Relaxed structures from a DFT study of these cases:
- a 2-atom W cluster on bare β-Si3N4(0001)
- a single W adatom on bare β-Si3N4(0001)
- a 3-atom W cluster on bare β-Si3N4(0001)
- a 4-atom W cluster on bare β-Si3N4(0001)
- a 5-atom W cluster on bare β-Si3N4(0001)
- a 6-atom W cluster on bare β-Si3N4(0001)

They can include metastable forms and reference structures, such as a clean host or a free molecule. Learned potentials proposed many of the starting structures, and made any amorphous part.

A slab (H18N60Si45W3, net moment 2 μB), relaxed in PBEsol with the first 60 atoms held:
126
Lattice="13.1581 0 0 -6.5791 11.3953 0 0 0 25.8" pbc="T T F"
H 10.907 0.976 2
H 6.859 1.36 2
H 1.971 1.461 2
H 4.328 4.775 2
H 0.28 5.159 2
H 8.55 5.26 2
H -2.251 8.573 2
H 6.859 8.957 2
H 1.971 9.058 2
H 4.547 1.866 2.36
H -0.658 2.726 2.36
H 9.269 3.005 2.36
H -2.032 5.664 2.36
H 5.922 6.525 2.36
H 2.69 6.803 2.36
H 4.547 9.463 2.36
H -0.657 10.323 2.36
H -3.889 10.601 2.36
N 8.772 0 3.197
Si 10.487 0.212 3.197
Si 7.731 1.379 3.197
Si 1.52 2.207 3.197
N -0.204 2.392 3.197
N 4.609 2.426 3.197
N 8.752 2.779 3.197
N 2.193 3.798 3.197
Si 3.908 4.011 3.197
Si 1.152 5.177 3.197
Si 8.099 6.006 3.197
N -1.97 6.225 3.197
N 6.376 6.19 3.197
N 2.173 6.577 3.197
N -4.386 7.597 3.197
Si -2.672 7.809 3.197
Si 7.731 8.975 3.197
Si 1.52 9.804 3.197
N -0.204 9.989 3.197
N 4.609 10.023 3.197
N -4.406 10.375 3.197
N 4.386 0 4.649
N 10.985 1.02 4.649
N 1.97 1.372 4.649
N 6.782 1.406 4.649
Si 5.059 1.591 4.649
Si -1.152 2.42 4.649
Si 9.251 3.586 4.649
N -2.193 3.798 4.649
N 4.406 4.818 4.649
N 0.203 5.205 4.649
N 8.549 5.171 4.649
Si -1.52 5.39 4.649
Si 5.427 6.218 4.649
Si 2.672 7.384 4.649
N 4.386 7.597 4.649
N -2.173 8.617 4.649
N 1.97 8.969 4.649
N 6.782 9.003 4.649
Si 5.059 9.188 4.649
Si -1.152 10.017 4.649
Si -3.908 11.183 4.649
Si 10.489 0.2 6.078
Si 7.731 1.398 6.115
Si 1.508 2.208 6.08
N -0.22 2.343 6.113
N 4.621 2.415 6.102
N 8.76 2.794 6.102
N 2.191 3.808 6.136
Si 3.921 4.001 6.121
Si 1.167 5.209 6.083
Si 8.084 6.001 6.113
N -1.919 6.214 6.124
N 6.358 6.18 6.103
N 2.159 6.63 6.127
N -4.378 7.596 6.137
Si -2.651 7.783 6.083
Si 7.738 8.987 6.081
Si 1.486 9.799 6.084
N -0.239 9.95 6.125
N 4.658 10.031 6.115
N -4.438 10.414 6.114
N 2.183 11.389 6.138
N 10.868 1.073 7.549
Si 9.312 3.614 7.546
Si 5.375 6.24 7.548
N 2.061 1.439 7.554
N 6.792 1.392 7.572
Si 5.054 1.54 7.555
Si -1.136 2.395 7.64
N -2.147 3.797 7.585
N 4.367 4.821 7.585
N 0.251 5.147 7.568
N 8.589 5.194 7.558
N 4.371 7.626 7.6
N -2.245 8.604 7.57
N 6.795 8.881 7.556
N 2.001 9.045 7.574
Si 5.069 9.211 7.644
Si -3.931 11.179 7.642
N -2.21 11.365 7.586
Si -1.48 5.388 7.65
Si 2.654 7.419 7.658
Si -1.171 9.986 7.653
Si 1.371 2.406 8.776
Si 1.412 5.248 8.811
Si -2.736 7.544 8.812
Si -5.173 8.982 8.773
Si 1.326 10.017 8.808
Si 3.796 11.393 8.774
N 4.604 2.394 8.978
N 8.757 2.849 8.983
N 6.375 6.16 8.951
N 4.609 10.026 9.047
N -4.4 10.371 9.046
Si 7.643 1.509 9.112
N -0.218 2.369 9.052
Si 4.014 4.038 9.145
Si 8.096 5.85 9.11
N -1.954 6.158 9.079
N 2.22 6.618 9.081
N -0.264 10.01 9.078
N 8.733 0.06 9.294
N 2.222 3.807 9.296
N 8.764 7.534 9.297
W 5.772 2.673 10.539
W 5.976 5.066 10.502
W 7.983 3.684 10.605

A slab (H18N60Si45W3, net moment 2 μB), relaxed in rev-vdW-DF2 with the first 60 atoms held:
126
Lattice="13.1581 0 0 -6.5791 11.3953 0 0 0 25.8" pbc="T T F"
H 10.907 0.976 2
H 6.859 1.36 2
H 1.971 1.461 2
H 4.328 4.775 2
H 0.28 5.159 2
H 8.55 5.26 2
H -2.251 8.573 2
H 6.859 8.957 2
H 1.971 9.058 2
H 4.547 1.866 2.36
H -0.658 2.726 2.36
H 9.269 3.005 2.36
H -2.032 5.664 2.36
H 5.922 6.525 2.36
H 2.69 6.803 2.36
H 4.547 9.463 2.36
H -0.657 10.323 2.36
H -3.889 10.601 2.36
N 8.772 0 3.197
Si 10.487 0.212 3.197
Si 7.731 1.379 3.197
Si 1.52 2.207 3.197
N -0.204 2.392 3.197
N 4.609 2.426 3.197
N 8.752 2.779 3.197
N 2.193 3.798 3.197
Si 3.908 4.011 3.197
Si 1.152 5.177 3.197
Si 8.099 6.006 3.197
N -1.97 6.225 3.197
N 6.376 6.19 3.197
N 2.173 6.577 3.197
N -4.386 7.597 3.197
Si -2.672 7.809 3.197
Si 7.731 8.975 3.197
Si 1.52 9.804 3.197
N -0.204 9.989 3.197
N 4.609 10.023 3.197
N -4.406 10.375 3.197
N 4.386 0 4.649
N 10.985 1.02 4.649
N 1.97 1.372 4.649
N 6.782 1.406 4.649
Si 5.059 1.591 4.649
Si -1.152 2.42 4.649
Si 9.251 3.586 4.649
N -2.193 3.798 4.649
N 4.406 4.818 4.649
N 0.203 5.205 4.649
N 8.549 5.171 4.649
Si -1.52 5.39 4.649
Si 5.427 6.218 4.649
Si 2.672 7.384 4.649
N 4.386 7.597 4.649
N -2.173 8.617 4.649
N 1.97 8.969 4.649
N 6.782 9.003 4.649
Si 5.059 9.188 4.649
Si -1.152 10.017 4.649
Si -3.908 11.183 4.649
Si 10.489 0.199 6.084
Si 7.731 1.4 6.121
Si 1.506 2.209 6.086
N -0.223 2.344 6.121
N 4.625 2.414 6.109
N 8.759 2.797 6.109
N 2.191 3.808 6.136
Si 3.923 4.001 6.127
Si 1.167 5.21 6.088
Si 8.083 5.999 6.118
N -1.919 6.212 6.129
N 6.356 6.178 6.109
N 2.16 6.63 6.132
N -4.378 7.595 6.137
Si -2.65 7.783 6.089
Si 7.739 8.988 6.086
Si 1.485 9.799 6.09
N -0.24 9.951 6.13
N 4.659 10.028 6.123
N -4.436 10.416 6.121
N 2.183 11.39 6.137
N 10.868 1.063 7.562
N 2.052 1.444 7.567
N 6.797 1.394 7.586
Si 5.059 1.544 7.569
Si 9.304 3.616 7.56
N -2.152 3.797 7.595
N 4.368 4.816 7.597
N 0.252 5.15 7.578
N 8.583 5.197 7.571
Si 5.378 6.234 7.562
N 4.373 7.623 7.61
N -2.244 8.602 7.58
N 6.804 8.885 7.569
N 1.998 9.045 7.585
N -2.209 11.367 7.595
Si -1.143 2.39 7.651
Si -1.478 5.387 7.659
Si 2.653 7.421 7.667
Si 5.078 9.208 7.656
Si -1.172 9.985 7.662
Si -3.932 11.188 7.653
Si 10.393 0 8.81
Si 1.364 2.389 8.812
Si 1.392 5.255 8.845
Si -2.72 7.557 8.846
Si -5.184 8.996 8.809
Si 1.33 9.996 8.842
N 4.6 2.392 8.997
N 8.758 2.849 9.004
N 6.374 6.16 8.973
Si 7.649 1.502 9.132
N -0.23 2.365 9.071
Si 8.098 5.859 9.127
N -1.949 6.159 9.092
N 2.218 6.621 9.096
N -0.266 10.007 9.092
N 4.619 10.018 9.066
N -4.398 10.383 9.065
Si 4.006 4.035 9.161
N 8.739 0.049 9.308
N 2.209 3.806 9.309
N 8.771 7.546 9.311
W 5.961 5.072 10.542
W 5.778 2.662 10.57
W 7.995 3.697 10.644

A slab (H18N60Si45W3), relaxed in PBEsol with the first 60 atoms held:
126
Lattice="13.1581 0 0 -6.5791 11.3953 0 0 0 25.8" pbc="T T F"
H 10.907 0.976 2
H 6.859 1.36 2
H 1.971 1.461 2
H 4.328 4.775 2
H 0.28 5.159 2
H 8.55 5.26 2
H -2.251 8.573 2
H 6.859 8.957 2
H 1.971 9.058 2
H 4.547 1.866 2.36
H -0.658 2.726 2.36
H 9.269 3.005 2.36
H -2.032 5.664 2.36
H 5.922 6.525 2.36
H 2.69 6.803 2.36
H 4.547 9.463 2.36
H -0.657 10.323 2.36
H -3.889 10.601 2.36
N 8.772 0 3.197
Si 10.487 0.212 3.197
Si 7.731 1.379 3.197
Si 1.52 2.207 3.197
N -0.204 2.392 3.197
N 4.609 2.426 3.197
N 8.752 2.779 3.197
N 2.193 3.798 3.197
Si 3.908 4.011 3.197
Si 1.152 5.177 3.197
Si 8.099 6.006 3.197
N -1.97 6.225 3.197
N 6.376 6.19 3.197
N 2.173 6.577 3.197
N -4.386 7.597 3.197
Si -2.672 7.809 3.197
Si 7.731 8.975 3.197
Si 1.52 9.804 3.197
N -0.204 9.989 3.197
N 4.609 10.023 3.197
N -4.406 10.375 3.197
N 4.386 0 4.649
N 10.985 1.02 4.649
N 1.97 1.372 4.649
N 6.782 1.406 4.649
Si 5.059 1.591 4.649
Si -1.152 2.42 4.649
Si 9.251 3.586 4.649
N -2.193 3.798 4.649
N 4.406 4.818 4.649
N 0.203 5.205 4.649
N 8.549 5.171 4.649
Si -1.52 5.39 4.649
Si 5.427 6.218 4.649
Si 2.672 7.384 4.649
N 4.386 7.597 4.649
N -2.173 8.617 4.649
N 1.97 8.969 4.649
N 6.782 9.003 4.649
Si 5.059 9.188 4.649
Si -1.152 10.017 4.649
Si -3.908 11.183 4.649
Si 10.503 0.192 6.092
Si 7.745 1.414 6.083
Si 1.506 2.169 6.139
N -0.218 2.393 6.101
N 4.655 2.42 6.116
N 8.754 2.818 6.123
Si 3.92 3.986 6.082
Si 1.161 5.171 6.083
Si 8.057 5.996 6.089
N -1.942 6.229 6.107
N 6.333 6.166 6.129
N 2.144 6.607 6.114
Si -2.686 7.797 6.076
Si 7.721 9.023 6.128
Si 1.51 9.812 6.079
N -0.213 9.943 6.109
N 4.612 10.002 6.106
N -4.379 10.383 6.101
N 8.773 0.018 6.153
N 2.2 3.773 6.152
N 8.733 7.597 6.168
N 11.003 1.005 7.546
N -2.27 8.647 7.53
N 4.458 0.002 7.559
N 1.954 1.319 7.6
N 6.814 1.367 7.561
Si 5.081 1.599 7.637
Si -1.165 2.497 7.578
Si 9.251 3.603 7.648
N -2.201 3.846 7.608
N 4.319 4.816 7.565
N 0.213 5.083 7.552
N 8.561 5.205 7.567
Si -1.507 5.435 7.644
Si 2.641 7.389 7.64
N 4.366 7.575 7.603
N 2.061 9.049 7.554
Si 5.007 9.158 7.61
N 6.788 9.188 7.626
Si -1.141 9.978 7.628
Si -3.808 11.165 7.567
Si 5.397 6.188 7.654
Si 7.935 1.447 8.824
Si 3.804 3.761 8.805
Si 1.385 5.237 8.783
Si 7.904 6.167 8.813
Si -2.771 7.604 8.788
Si 1.332 9.954 8.796
W 12.796 0.157 8.87
N -0.212 2.191 8.962
N -1.937 6.247 9.049
N 4.613 10.071 9.002
N -4.134 10.199 8.977
Si 10.44 0.238 9.105
N 4.591 2.371 9.058
N 8.862 2.747 9.059
N 6.312 6.215 9.066
N 2.13 6.641 9.055
N -0.254 9.939 9.061
Si 7.699 9.051 9.201
Si 1.491 2.089 9.26
N 2.162 3.801 9.297
N 8.743 7.572 9.297
N 2.131 11.387 9.354
W -4.792 11.326 10.416
W 6.373 10.227 10.828

A slab (H18N60Si45W3), relaxed in rev-vdW-DF2 with the first 60 atoms held:
126
Lattice="13.1581 0 0 -6.5791 11.3953 0 0 0 25.8" pbc="T T F"
H 10.907 0.976 2
H 6.859 1.36 2
H 1.971 1.461 2
H 4.328 4.775 2
H 0.28 5.159 2
H 8.55 5.26 2
H -2.251 8.573 2
H 6.859 8.957 2
H 1.971 9.058 2
H 4.547 1.866 2.36
H -0.658 2.726 2.36
H 9.269 3.005 2.36
H -2.032 5.664 2.36
H 5.922 6.525 2.36
H 2.69 6.803 2.36
H 4.547 9.463 2.36
H -0.657 10.323 2.36
H -3.889 10.601 2.36
N 8.772 0 3.197
Si 10.487 0.212 3.197
Si 7.731 1.379 3.197
Si 1.52 2.207 3.197
N -0.204 2.392 3.197
N 4.609 2.426 3.197
N 8.752 2.779 3.197
N 2.193 3.798 3.197
Si 3.908 4.011 3.197
Si 1.152 5.177 3.197
Si 8.099 6.006 3.197
N -1.97 6.225 3.197
N 6.376 6.19 3.197
N 2.173 6.577 3.197
N -4.386 7.597 3.197
Si -2.672 7.809 3.197
Si 7.731 8.975 3.197
Si 1.52 9.804 3.197
N -0.204 9.989 3.197
N 4.609 10.023 3.197
N -4.406 10.375 3.197
N 4.386 0 4.649
N 10.985 1.02 4.649
N 1.97 1.372 4.649
N 6.782 1.406 4.649
Si 5.059 1.591 4.649
Si -1.152 2.42 4.649
Si 9.251 3.586 4.649
N -2.193 3.798 4.649
N 4.406 4.818 4.649
N 0.203 5.205 4.649
N 8.549 5.171 4.649
Si -1.52 5.39 4.649
Si 5.427 6.218 4.649
Si 2.672 7.384 4.649
N 4.386 7.597 4.649
N -2.173 8.617 4.649
N 1.97 8.969 4.649
N 6.782 9.003 4.649
Si 5.059 9.188 4.649
Si -1.152 10.017 4.649
Si -3.908 11.183 4.649
Si 10.506 0.193 6.1
Si 7.746 1.414 6.088
Si 1.506 2.17 6.144
N -0.221 2.388 6.11
N 4.656 2.419 6.121
N 8.755 2.82 6.129
Si 3.921 3.986 6.087
Si 1.161 5.174 6.088
Si 8.057 5.997 6.094
N -1.94 6.226 6.115
N 6.333 6.167 6.133
N 2.144 6.611 6.121
Si -2.683 7.795 6.082
Si 7.718 9.024 6.136
Si 1.508 9.811 6.085
N -0.216 9.942 6.115
N 4.618 10.002 6.109
N -4.383 10.388 6.106
N 8.775 0.017 6.151
N 2.2 3.776 6.151
N 8.733 7.6 6.168
N -2.269 8.638 7.544
N 4.458 0.002 7.564
N 10.993 1.003 7.566
N 1.966 1.331 7.611
N 6.817 1.369 7.569
Si 5.087 1.599 7.644
Si -1.167 2.488 7.593
N -2.2 3.842 7.62
N 4.324 4.811 7.574
N 0.222 5.087 7.565
N 8.56 5.211 7.577
N 4.365 7.573 7.606
N 2.048 9.053 7.567
Si 5.005 9.156 7.618
N 6.788 9.178 7.647
Si -1.144 9.972 7.638
Si -3.809 11.172 7.57
Si 9.248 3.609 7.659
Si -1.499 5.431 7.656
Si 5.396 6.186 7.662
Si 2.636 7.397 7.651
Si 3.826 3.773 8.839
Si 1.376 5.247 8.817
Si 7.908 6.152 8.845
Si -2.753 7.605 8.822
Si 1.326 9.942 8.832
W 12.787 0.142 8.935
Si 7.913 1.463 8.859
N -0.209 2.187 8.982
N 4.586 10.062 9.003
N -4.139 10.21 8.983
Si 10.428 0.229 9.128
N 4.602 2.37 9.074
N 8.845 2.764 9.078
N -1.927 6.238 9.068
N 6.311 6.213 9.08
N 2.133 6.65 9.073
N -0.265 9.937 9.08
Si 7.706 9.05 9.225
Si 1.499 2.099 9.277
N 2.172 3.811 9.31
N 8.751 7.567 9.312
N 8.694 -0.001 9.369
W -4.744 11.343 10.453
W 6.435 10.233 10.92

A slab (H18N60Si45W4), relaxed in r2SCAN+rVV10 with the first 60 atoms held:
127
Lattice="13.1581 0 0 -6.5791 11.3953 0 0 0 25.8" pbc="T T F"
H 10.907 0.976 2
H 6.859 1.36 2
H 1.971 1.461 2
H 4.328 4.775 2
H 0.28 5.159 2
H 8.55 5.26 2
H -2.251 8.573 2
H 6.859 8.957 2
H 1.971 9.058 2
H 4.547 1.866 2.36
H -0.658 2.726 2.36
H 9.269 3.005 2.36
H -2.032 5.664 2.36
H 5.922 6.525 2.36
H 2.69 6.803 2.36
H 4.547 9.463 2.36
H -0.657 10.323 2.36
H -3.889 10.601 2.36
N 8.772 0 3.197
Si 10.487 0.212 3.197
Si 7.731 1.379 3.197
Si 1.52 2.207 3.197
N -0.204 2.392 3.197
N 4.609 2.426 3.197
N 8.752 2.779 3.197
N 2.193 3.798 3.197
Si 3.908 4.011 3.197
Si 1.152 5.177 3.197
Si 8.099 6.006 3.197
N -1.97 6.225 3.197
N 6.376 6.19 3.197
N 2.173 6.577 3.197
N -4.386 7.597 3.197
Si -2.672 7.809 3.197
Si 7.731 8.975 3.197
Si 1.52 9.804 3.197
N -0.204 9.989 3.197
N 4.609 10.023 3.197
N -4.406 10.375 3.197
N 4.386 0 4.649
N 10.985 1.02 4.649
N 1.97 1.372 4.649
N 6.782 1.406 4.649
Si 5.059 1.591 4.649
Si -1.152 2.42 4.649
Si 9.251 3.586 4.649
N -2.193 3.798 4.649
N 4.406 4.818 4.649
N 0.203 5.205 4.649
N 8.549 5.171 4.649
Si -1.52 5.39 4.649
Si 5.427 6.218 4.649
Si 2.672 7.384 4.649
N 4.386 7.597 4.649
N -2.173 8.617 4.649
N 1.97 8.969 4.649
N 6.782 9.003 4.649
Si 5.059 9.188 4.649
Si -1.152 10.017 4.649
Si -3.908 11.183 4.649
N -1.984 6.267 6.039
N 8.771 0 6.135
Si 10.501 0.186 6.103
Si 7.739 1.385 6.075
Si 1.523 2.21 6.12
N -0.21 2.406 6.068
N 4.651 2.402 6.122
N 8.756 2.804 6.124
N 2.209 3.791 6.117
Si 3.931 3.987 6.083
Si 1.191 5.197 6.094
Si 8.052 6.013 6.068
N 6.336 6.144 6.117
N 2.172 6.613 6.109
N 8.768 7.589 6.111
Si -2.69 7.847 6.102
Si 7.738 8.983 6.085
Si 1.497 9.792 6.085
N -0.229 9.971 6.115
N 4.642 10.011 6.115
N -4.414 10.399 6.126
Si -1.448 5.517 7.437
N 10.937 1.073 7.518
Si -1.193 2.433 7.459
N 4.322 4.826 7.549
N 0.207 5.18 7.499
N 8.566 5.194 7.536
N 6.791 8.802 7.485
N 2.076 9.021 7.541
N 1.89 1.407 7.613
N 6.83 1.377 7.566
Si 9.208 3.613 7.606
N -2.199 3.875 7.639
N -2.189 8.588 7.591
Si 5.093 9.119 7.565
Si -1.161 10.013 7.649
Si -3.965 11.213 7.645
Si 5.056 1.587 7.67
Si 5.397 6.189 7.657
Si 2.629 7.337 7.684
N 4.359 7.582 7.668
N -2.233 11.384 7.653
Si 7.973 1.325 8.808
Si 3.786 3.777 8.787
Si 7.935 6.134 8.801
Si 1.437 9.957 8.789
N -0.296 2.699 8.893
N 4.935 10.19 8.938
N 4.636 2.431 9.041
N -1.952 6.142 8.988
N 6.353 6.16 9.044
N 2.063 6.581 9.04
Si 7.701 8.841 8.991
N -0.147 10.108 8.997
N -4.713 10.419 8.989
Si 10.722 0.341 9.134
Si 1.393 2.176 9.146
N 8.821 2.739 9.077
Si 1.119 5.23 9.105
Si -2.595 7.742 9.074
N 2.164 3.78 9.238
N 8.814 7.519 9.227
N 2.335 11.369 9.275
W -1.407 4.339 9.646
W 6.589 10.816 9.752
W -0.836 1.615 10.539
W 10.191 2.949 10.686

A slab (H18N60Si45W4), relaxed in r2SCAN+rVV10 with the first 60 atoms held:
127
Lattice="13.1581 0 0 -6.5791 11.3953 0 0 0 25.8" pbc="T T F"
H 10.907 0.976 2
H 6.859 1.36 2
H 1.971 1.461 2
H 4.328 4.775 2
H 0.28 5.159 2
H 8.55 5.26 2
H -2.251 8.573 2
H 6.859 8.957 2
H 1.971 9.058 2
H 4.547 1.866 2.36
H -0.658 2.726 2.36
H 9.269 3.005 2.36
H -2.032 5.664 2.36
H 5.922 6.525 2.36
H 2.69 6.803 2.36
H 4.547 9.463 2.36
H -0.657 10.323 2.36
H -3.889 10.601 2.36
N 8.772 0 3.197
Si 10.487 0.212 3.197
Si 7.731 1.379 3.197
Si 1.52 2.207 3.197
N -0.204 2.392 3.197
N 4.609 2.426 3.197
N 8.752 2.779 3.197
N 2.193 3.798 3.197
Si 3.908 4.011 3.197
Si 1.152 5.177 3.197
Si 8.099 6.006 3.197
N -1.97 6.225 3.197
N 6.376 6.19 3.197
N 2.173 6.577 3.197
N -4.386 7.597 3.197
Si -2.672 7.809 3.197
Si 7.731 8.975 3.197
Si 1.52 9.804 3.197
N -0.204 9.989 3.197
N 4.609 10.023 3.197
N -4.406 10.375 3.197
N 4.386 0 4.649
N 10.985 1.02 4.649
N 1.97 1.372 4.649
N 6.782 1.406 4.649
Si 5.059 1.591 4.649
Si -1.152 2.42 4.649
Si 9.251 3.586 4.649
N -2.193 3.798 4.649
N 4.406 4.818 4.649
N 0.203 5.205 4.649
N 8.549 5.171 4.649
Si -1.52 5.39 4.649
Si 5.427 6.218 4.649
Si 2.672 7.384 4.649
N 4.386 7.597 4.649
N -2.173 8.617 4.649
N 1.97 8.969 4.649
N 6.782 9.003 4.649
Si 5.059 9.188 4.649
Si -1.152 10.017 4.649
Si -3.908 11.183 4.649
N -0.151 9.981 6.033
N 8.767 0.014 6.114
Si 10.49 0.202 6.083
Si 7.756 1.421 6.069
Si 1.499 2.226 6.092
N -0.227 2.375 6.11
N 4.622 2.401 6.123
N 8.731 2.84 6.121
N 2.196 3.811 6.128
Si 3.92 4.009 6.12
Si 1.155 5.204 6.083
Si 8.06 5.995 6.084
N -1.938 6.208 6.11
N 6.335 6.175 6.122
N 2.173 6.611 6.114
N 8.758 7.585 6.123
Si -2.676 7.761 6.089
Si 7.732 8.968 6.116
Si 1.573 9.804 6.099
N 4.636 10.02 6.128
N -4.383 10.364 6.063
Si -1.066 9.881 7.423
Si -3.877 11.217 7.443
N 10.813 1.113 7.484
N 2.038 1.384 7.496
N 6.785 1.377 7.538
N 0.197 5.087 7.537
N -2.189 8.622 7.5
Si 5.085 1.613 7.599
Si -1.227 2.433 7.553
N 4.4 4.758 7.608
N 8.598 5.245 7.556
Si 2.676 7.387 7.65
N 1.966 9.003 7.585
N 6.862 9.076 7.614
Si 5.118 9.217 7.645
N -2.121 11.342 7.635
Si 9.239 3.633 7.66
N -2.193 3.833 7.668
Si -1.528 5.449 7.682
Si 5.419 6.204 7.676
N 4.4 7.636 7.652
Si 7.92 1.456 8.799
Si 1.361 5.145 8.767
Si 7.97 6.255 8.786
N -0.216 2.033 8.92
N -4.069 10.318 8.89
Si 10.397 0.295 8.977
N 8.747 2.805 9.045
N 6.383 6.232 9.039
N -1.934 6.31 9.039
N 2.222 6.483 8.992
N -0.272 10.009 8.987
N 4.824 10.274 8.991
Si 1.534 2.012 9.081
N 4.487 2.307 9.081
Si 3.884 3.985 9.104
Si -2.607 7.808 9.083
Si 7.778 9.129 9.136
Si 1.444 9.765 9.066
N 8.694 0.001 9.22
N 2.111 3.684 9.24
N -4.376 7.662 9.256
W -2.081 10.465 9.614
W 12.679 0.305 9.74
W -4.705 11.382 10.498
W 4.141 1.152 10.673

A slab (H18N60Si45W4), relaxed in r2SCAN+rVV10 with the first 60 atoms held:
127
Lattice="13.1581 0 0 -6.5791 11.3953 0 0 0 25.8" pbc="T T F"
H 10.907 0.976 2
H 6.859 1.36 2
H 1.971 1.461 2
H 4.328 4.775 2
H 0.28 5.159 2
H 8.55 5.26 2
H -2.251 8.573 2
H 6.859 8.957 2
H 1.971 9.058 2
H 4.547 1.866 2.36
H -0.658 2.726 2.36
H 9.269 3.005 2.36
H -2.032 5.664 2.36
H 5.922 6.525 2.36
H 2.69 6.803 2.36
H 4.547 9.463 2.36
H -0.657 10.323 2.36
H -3.889 10.601 2.36
N 8.772 0 3.197
Si 10.487 0.212 3.197
Si 7.731 1.379 3.197
Si 1.52 2.207 3.197
N -0.204 2.392 3.197
N 4.609 2.426 3.197
N 8.752 2.779 3.197
N 2.193 3.798 3.197
Si 3.908 4.011 3.197
Si 1.152 5.177 3.197
Si 8.099 6.006 3.197
N -1.97 6.225 3.197
N 6.376 6.19 3.197
N 2.173 6.577 3.197
N -4.386 7.597 3.197
Si -2.672 7.809 3.197
Si 7.731 8.975 3.197
Si 1.52 9.804 3.197
N -0.204 9.989 3.197
N 4.609 10.023 3.197
N -4.406 10.375 3.197
N 4.386 0 4.649
N 10.985 1.02 4.649
N 1.97 1.372 4.649
N 6.782 1.406 4.649
Si 5.059 1.591 4.649
Si -1.152 2.42 4.649
Si 9.251 3.586 4.649
N -2.193 3.798 4.649
N 4.406 4.818 4.649
N 0.203 5.205 4.649
N 8.549 5.171 4.649
Si -1.52 5.39 4.649
Si 5.427 6.218 4.649
Si 2.672 7.384 4.649
N 4.386 7.597 4.649
N -2.173 8.617 4.649
N 1.97 8.969 4.649
N 6.782 9.003 4.649
Si 5.059 9.188 4.649
Si -1.152 10.017 4.649
Si -3.908 11.183 4.649
Si 10.49 0.192 6.07
Si 7.733 1.401 6.111
Si 1.5 2.215 6.07
N -0.225 2.353 6.108
N 4.63 2.416 6.102
N 8.751 2.802 6.102
N 2.195 3.809 6.126
Si 3.925 3.998 6.111
Si 1.17 5.207 6.073
Si 8.079 5.997 6.111
N -1.926 6.212 6.115
N 6.356 6.178 6.102
N 2.163 6.622 6.115
N -4.378 7.59 6.126
Si -2.654 7.778 6.073
Si 7.747 8.989 6.07
Si 1.484 9.805 6.073
N -0.237 9.957 6.115
N 4.653 10.024 6.108
N -4.429 10.413 6.108
N 2.183 11.392 6.126
N 10.888 1.04 7.539
N 2.036 1.447 7.539
N 0.245 5.15 7.549
N -2.242 8.608 7.549
N 6.814 8.909 7.539
N 1.997 9.033 7.549
N 6.794 1.382 7.573
Si 5.052 1.538 7.554
Si -1.156 2.388 7.629
Si 9.3 3.607 7.554
N -2.16 3.797 7.577
N 4.379 4.82 7.573
N 8.564 5.193 7.573
Si -1.483 5.382 7.634
Si 5.384 6.251 7.554
Si 2.659 7.42 7.634
N 4.371 7.626 7.577
Si 5.088 9.201 7.63
Si -1.177 9.989 7.634
Si -3.933 11.202 7.629
N -2.211 11.368 7.577
Si 1.348 2.395 8.768
Si 1.384 5.263 8.799
Si -2.714 7.565 8.799
Si -5.179 9.03 8.768
Si 1.329 9.963 8.799
Si 3.831 11.365 8.768
N -0.234 2.363 9.031
N 4.521 2.374 8.961
N 8.841 2.729 8.961
N -1.946 6.177 9.044
N 6.373 6.292 8.961
N 2.202 6.622 9.044
N -0.257 9.992 9.044
N 4.649 10.011 9.031
N -4.416 10.416 9.031
Si 7.697 1.419 9.096
Si 3.959 4.02 9.097
Si 8.08 5.956 9.096
N 2.182 3.813 9.266
N -4.368 7.599 9.266
N 2.185 11.379 9.266
W 5.819 2.573 10.451
W 8.02 3.754 10.451
W 5.897 5.069 10.451
W 6.579 3.799 12.475
